Relaxed surfaces of AgSrYSe3 (Cmcm)

Miller indices refer to the conventional cell with roughly a = 4.2 Å, b = 13.7 Å, c = 10.6 Å. A slab's termination, or an adsorbate's site, needn't be the most stable one. Unless it was free, the lattice is the bulk crystal's, which may come from another functional.

A (011) slab (6 Ag, 18 Se, 6 Sr and 6 Y atoms), relaxed in r2SCAN:
36
Lattice="4.1823 0 0 0 17.4818 0 0 0 28.5532" pbc="T T F"
Ag 0 3.38 7.753
Se 0 0.892 8.458
Se 2.091 4.757 8.486
Se 2.091 9.034 9.267
Y 2.091 2.152 9.814
Se 2.091 12.828 9.992
Sr 0 6.269 10.096
Y 0 10.839 10.085
Sr 0 15.085 10.46
Se 2.091 17.032 11.465
Se 0 3.364 11.66
Ag 2.091 8.95 11.854
Ag 0 0.863 12.349
Se 2.091 6.475 12.654
Se 0 10.293 12.858
Se 0 14.431 13.569
Sr 2.091 3.322 14.001
Y 0 7.646 14.277
Y 2.091 16.387 14.277
Sr 2.091 11.971 14.552
Se 0 0.862 14.985
Se 0 5 15.696
Se 2.091 8.818 15.899
Ag 0 14.43 16.204
Ag 2.091 6.342 16.699
Se 0 11.929 16.893
Se 2.091 15.743 17.088
Sr 0 0.207 18.093
Y 0 4.453 18.468
Sr 0 9.024 18.457
Se 2.091 2.464 18.561
Y 2.091 13.141 18.739
Se 2.091 6.259 19.286
Se 2.091 10.536 20.067
Se 0 14.401 20.095
Ag 0 11.912 20.8

A (130) slab (8 Ag, 24 Se, 8 Sr and 8 Y atoms), relaxed in r2SCAN:
48
Lattice="9.3329 0 0 0 10.7064 0 0 0 27.2836" pbc="T T F"
Ag 5.337 8.03 7.944
Se 2.77 8.03 8.057
Sr 8.963 8.03 8.486
Se 6.531 5.945 8.802
Se 6.531 10.115 8.802
Y 3.777 5.42 9.211
Y 3.777 10.639 9.211
Se 0.9 0.489 9.274
Se 0.9 4.864 9.274
Se 4.626 2.677 9.495
Sr 7.787 2.677 9.705
Ag 2.04 2.677 10.109
Ag 2.607 8.03 10.687
Se 0.031 8.03 11.408
Sr 6.249 8.03 11.36
Se 3.736 5.989 11.925
Se 3.736 10.071 11.925
Y 0.884 0.011 12.098
Y 0.884 5.342 12.098
Se 7.382 0.593 12.305
Se 7.382 4.76 12.305
Sr 4.919 2.677 12.704
Se 1.844 2.677 12.824
Ag 8.591 2.677 13.257
Ag 9.062 8.03 14.026
Se 6.476 8.03 14.46
Sr 3.4 8.03 14.58
Se 0.937 5.946 14.979
Se 0.937 10.113 14.979
Y 7.436 5.365 15.186
Y 7.436 10.695 15.186
Se 4.584 0.636 15.359
Se 4.584 4.717 15.359
Sr 2.071 2.677 15.924
Se 8.289 2.677 15.875
Ag 5.713 2.677 16.597
Ag 6.28 8.03 17.174
Sr 0.532 8.03 17.579
Se 3.694 8.03 17.788
Se 7.42 5.842 18.009
Se 7.42 10.217 18.009
Y 4.542 0.067 18.072
Y 4.542 5.286 18.072
Se 1.789 0.591 18.482
Se 1.789 4.762 18.482
Sr 8.69 2.677 18.798
Se 5.549 2.677 19.226
Ag 2.983 2.677 19.34

A (001) slab (4 Ag, 12 Se, 4 Sr and 4 Y atoms), relaxed in r2SCAN with the first 6 atoms held:
24
Lattice="4.1823 0 0 0 13.8198 0 0 0 26.1064" pbc="T T F"
Se 0 1.233 13.053
Sr 2.091 3.521 13.053
Ag 0 6.536 13.053
Se 2.091 8.142 13.053
Sr 0 10.431 13.053
Ag 2.091 13.446 13.053
Se 2.091 5.553 7.556
Ag 0 7.077 7.785
Sr 0 3.554 8.396
Se 2.091 1.461 9.26
Se 0 8.715 9.758
Y 2.091 6.941 10.201
Y 0 13.797 10.532
Se 2.091 11.881 10.963
Se 0 4.886 11.056
Se 0 4.972 15.143
Se 2.091 11.796 15.05
Y 2.091 6.887 15.575
Y 0 0.031 15.906
Se 2.091 1.805 16.349
Se 0 8.371 16.846
Sr 2.091 10.464 17.71
Ag 2.091 0.168 18.321
Se 0 12.462 18.55

A (010) slab (4 Ag, 12 Se, 4 Sr and 4 Y atoms), relaxed in r2SCAN:
24
Lattice="4.1823 0 0 0 10.7064 0 0 0 29.0876" pbc="T T F"
Sr 0 8.03 8.34
Se 2.091 5.959 9.11
Se 2.091 10.101 9.11
Se 0 2.677 9.883
Ag 2.091 8.03 10.793
Y 0 0.156 11.115
Y 0 5.197 11.115
Ag 2.091 2.677 11.445
Se 0 8.03 12.305
Se 2.091 0.581 13.041
Se 2.091 4.772 13.041
Sr 0 2.677 14.499
Sr 2.091 8.03 14.589
Se 0 5.934 16.046
Se 0 10.125 16.046
Se 2.091 2.677 16.783
Ag 0 8.03 17.642
Y 2.091 5.509 17.973
Y 2.091 10.551 17.973
Ag 0 2.677 18.295
Se 2.091 8.03 19.204
Se 0 0.606 19.978
Se 0 4.747 19.978
Sr 2.091 2.677 20.747
